Relaxed surfaces of Ti3N2 (R-3c)

Miller indices refer to the conventional cell with roughly a = 5.1 Å, c = 14.3 Å. A slab's termination, or an adsorbate's site, needn't be the most stable one. Unless it was free, the lattice is the bulk crystal's, which may come from another functional.

A (01-12) slab (12 N and 18 Ti atoms), relaxed in PBEsol:
30
Lattice="5.136 0 0 0 5.6179 0 0 0 24.693" pbc="T T F"
Ti 1.638 0.992 7.504
Ti 0.93 3.801 7.504
N 5.083 1.941 7.76
N 2.621 4.75 7.76
Ti 4.236 0.224 8.497
Ti 3.468 3.033 8.497
N 2.585 1.309 9.245
N 5.119 4.118 9.245
Ti 0.841 2.283 9.814
Ti 1.727 5.092 9.814
Ti 3.39 1.446 11.121
Ti 4.314 4.255 11.121
N 5.128 2.399 11.663
N 2.576 5.208 11.663
Ti 0.907 0.692 12.347
Ti 1.661 3.501 12.347
N 2.576 1.793 13.03
N 5.128 4.602 13.03
Ti 4.314 2.746 13.572
Ti 3.39 5.555 13.572
Ti 1.727 1.909 14.879
Ti 0.841 4.718 14.879
N 2.585 0.075 15.448
N 5.119 2.884 15.448
Ti 4.236 1.16 16.196
Ti 3.468 3.969 16.196
N 2.621 2.252 16.933
N 5.083 5.061 16.933
Ti 1.638 0.392 17.189
Ti 0.93 3.201 17.189

A (11-23) slab (20 N and 30 Ti atoms), relaxed in PBEsol:
50
Lattice="5.6179 0 0 2.3477 8.5805 0 0 0 25.9084" pbc="T T F"
N 6.866 5.906 7.63
N 2.398 2.448 8.231
Ti 3.389 0.707 8.34
Ti 5.178 6.353 8.345
N 4.122 8.133 8.33
Ti 4.229 3.377 8.416
Ti 2.389 7.082 8.603
Ti 0.75 1.343 8.661
Ti 1.469 4.231 8.651
N 5.212 4.718 9.507
N 4.587 1.828 9.594
Ti 2.703 2.321 10.494
Ti 3.484 5.238 10.514
Ti 4.258 8.009 10.532
N 2.399 7.033 10.617
N 1.774 4.137 10.737
Ti 4.701 0.245 10.9
Ti 5.546 3.153 10.875
Ti 6.3 5.914 10.883
N 2.855 0.751 11.774
N 4.589 6.427 11.879
Ti 2.738 6.932 12.704
Ti 1.152 1.269 12.795
Ti 1.909 4.033 12.79
N 5.67 3.057 12.924
N 5.063 0.155 12.985
Ti 3.963 1.943 13.113
Ti 5.554 7.759 13.119
Ti 4.725 4.86 13.204
N 2.874 5.365 14.029
N 2.26 2.461 14.134
Ti 5.187 0.059 15.034
Ti 6.032 2.967 15.009
Ti 6.781 5.878 15.026
N 5.689 7.656 15.171
N 5.064 4.759 15.292
Ti 2.413 0.891 15.414
Ti 3.205 3.783 15.376
Ti 3.979 6.554 15.395
N 0.528 1.384 16.314
N 2.251 7.075 16.401
Ti 4.365 1.869 17.248
Ti 5.074 4.71 17.306
Ti 5.994 7.561 17.257
Ti 3.234 8.415 17.492
Ti 1.726 2.505 17.568
N 3.341 3.66 17.579
Ti 2.285 5.439 17.564
N 2.717 0.764 17.678
N 6.214 5.887 18.278

A (10-14) slab (16 N and 24 Ti atoms), relaxed in PBEsol with the first 16 atoms held:
40
Lattice="5.136 0 0 0 7.6118 0 0 0 24.9536" pbc="T T F"
N 0 2.112 10.249
N 0 5.917 10.249
N 2.568 3.397 11.017
N 2.568 7.202 11.017
Ti 1.74 1.466 11.128
Ti 3.396 5.272 11.128
Ti 4.225 2.584 12.027
Ti 0.911 6.39 12.027
Ti 1.74 3.702 12.927
Ti 3.396 7.508 12.927
N 2.568 1.771 13.037
N 2.568 5.577 13.037
N 0 3.056 13.805
N 0 6.862 13.805
Ti 0.828 1.126 13.916
Ti 4.308 4.931 13.916
Ti 3.287 0.483 7.541
N 2.471 2.339 7.49
Ti 1.849 4.289 7.541
N 2.665 6.145 7.49
N 0.036 3.748 8.147
N 5.1 7.554 8.147
Ti 0.786 1.811 8.375
Ti 4.35 5.617 8.375
Ti 3.504 2.929 9.2
Ti 1.632 6.735 9.2
Ti 4.278 0.236 10.141
Ti 0.858 4.042 10.141
Ti 3.492 2.23 14.786
Ti 1.644 6.036 14.786
N 0 1.42 15.83
Ti 0.825 3.35 15.762
N 0 5.226 15.83
Ti 4.311 7.156 15.762
Ti 1.775 0.779 16.524
Ti 3.361 4.585 16.524
N 2.538 2.679 16.73
N 2.598 6.485 16.73
Ti 4.184 1.998 17.426
Ti 0.952 5.804 17.426

A (11-20) slab (16 N and 24 Ti atoms), relaxed in PBEsol:
40
Lattice="5.6179 0 0 0.9225 7.5557 0 0 0 24.2265" pbc="T T F"
Ti 0.894 0.7 7.632
Ti 5.185 3.078 7.632
Ti 3.501 5.667 7.616
N 4.71 1.182 8.185
N 1.369 2.595 8.185
N 5.218 4.952 8.199
N 1.784 6.382 8.199
Ti 1.471 4.48 9.034
Ti 5.531 6.853 9.034
Ti 3.04 1.889 9.178
Ti 0.231 1.889 9.99
Ti 4.234 4.447 10.001
Ti 2.768 6.887 10.001
N 1.951 1.206 10.832
N 4.128 2.572 10.832
N 2.388 4.986 10.831
N 4.614 6.347 10.831
Ti 3.81 0.664 11.657
Ti 2.269 3.114 11.657
Ti 0.692 5.667 11.725
Ti 3.501 5.667 12.502
Ti 1.001 0.664 12.57
Ti 5.078 3.114 12.57
N 4.76 1.206 13.394
N 1.319 2.572 13.394
N 5.197 4.986 13.395
N 1.805 6.347 13.395
Ti 3.04 1.889 14.237
Ti 1.425 4.447 14.226
Ti 5.577 6.887 14.226
Ti 0.231 1.889 15.048
Ti 4.28 4.48 15.192
Ti 2.722 6.853 15.192
N 1.901 1.182 16.042
N 4.178 2.595 16.042
N 2.409 4.952 16.028
N 4.593 6.382 16.028
Ti 3.703 0.7 16.594
Ti 2.376 3.078 16.594
Ti 0.692 5.667 16.611

A (11-26) slab (24 N and 36 Ti atoms), relaxed in PBEsol:
60
Lattice="7.6118 0 0 -3.4655 8.1931 0 0 0 24.0597" pbc="T T F"
N 1.753 3.967 7.406
Ti 1.136 2.043 7.538
Ti -0.2 4.648 7.532
Ti -1.033 7.605 7.534
N 3.092 1.296 7.595
N 5.511 3.977 7.627
N 6.944 1.244 7.766
Ti 3.674 3.255 7.913
Ti 5.024 0.621 8.034
Ti 2.458 5.794 8.062
Ti 5.225 5.398 9.046
Ti 6.373 2.717 9.1
Ti 4.036 8.12 9.141
N -1.699 7.346 9.338
N 2.115 7.336 9.288
N 3.355 4.632 9.439
N -0.442 4.64 9.505
Ti 2.599 1.058 9.734
Ti 1.449 3.791 9.674
Ti 0.243 6.603 9.688
Ti 5.275 0.569 10.835
Ti 2.912 6.11 10.841
Ti 4.03 3.319 10.892
N 2.114 2.502 11.092
N 5.907 2.498 11.093
N -0.068 8.017 11.232
N 3.731 8.011 11.234
Ti -1.999 7.198 11.392
Ti 0.23 1.753 11.462
Ti -0.881 4.4 11.46
Ti 2.924 1.293 12.599
Ti 1.813 3.94 12.597
Ti 0.576 6.689 12.668
N -1.355 5.87 12.827
N 2.458 5.876 12.826
N -0.071 3.191 12.968
N 3.747 3.196 12.967
Ti 5.624 2.374 13.168
Ti 4.379 5.125 13.225
Ti 3.277 7.777 13.219
Ti -0.557 4.635 14.326
Ti 0.594 1.903 14.386
Ti -1.666 7.284 14.372
N 2.485 1.053 14.555
N 6.3 1.062 14.621
N 0.276 6.541 14.722
N 4.074 6.55 14.771
Ti 2.152 5.766 14.919
Ti 4.429 0.295 15.014
Ti 3.281 2.976 14.96
Ti 4.63 5.072 16.026
Ti 3.731 8.092 15.998
Ti 5.98 2.438 16.147
N 2.711 4.449 16.293
N 4.144 1.716 16.433
Ti 2.243 1.046 16.527
Ti 0.907 3.65 16.522
N -1.05 4.398 16.464
Ti -0.39 6.281 16.526
N 0.29 1.727 16.654

A (01-15) slab (20 N and 30 Ti atoms), relaxed in PBEsol:
50
Lattice="5.136 0 0 2.568 8.8161 0 0 0 26.3875" pbc="T T F"
Ti 6.826 8.598 7.557
N 5.039 1.54 7.696
Ti 5.966 3.327 7.903
N 5.268 5.127 7.878
Ti 4.415 6.847 8.253
Ti 3.442 2.138 8.738
N 2.535 3.937 8.769
N 2.647 7.652 8.949
Ti 1.697 5.762 8.99
Ti 0.856 0.743 9.399
Ti 4.282 4.563 9.743
N 5.152 6.493 10.062
Ti 6.073 8.363 10.137
N 2.549 1.356 10.336
Ti 1.709 3.274 10.639
Ti 3.392 7.133 10.931
N 5.136 0.22 11.24
Ti 4.214 2.081 11.393
N 5.115 3.918 11.519
Ti 5.952 5.821 11.804
Ti 1.727 0.859 12.169
N 2.553 2.775 12.487
Ti 3.464 4.612 12.607
N 2.571 6.447 12.685
Ti 6.891 8.348 13.004
Ti 5.949 3.407 13.384
N 5.133 5.308 13.702
Ti 4.24 7.144 13.781
N 2.583 0.165 13.901
Ti 3.409 2.08 14.219
Ti 1.752 5.934 14.584
N 2.589 7.837 14.868
Ti 0.922 0.858 14.994
N 5.136 2.72 15.147
Ti 4.312 4.622 15.456
Ti 5.995 8.482 15.749
N 2.587 1.583 16.052
Ti 1.631 3.392 16.251
N 2.552 5.263 16.326
Ti 3.422 7.193 16.644
Ti 4.28 2.197 16.988
N 5.057 4.103 17.438
Ti 6.007 5.993 17.398
Ti 1.694 0.801 17.649
N 5.169 7.818 17.619
Ti 3.289 4.908 18.134
N 2.436 6.629 18.51
Ti 6.874 8.429 18.484
N 5.233 1.399 18.692
Ti 6.014 3.157 18.831
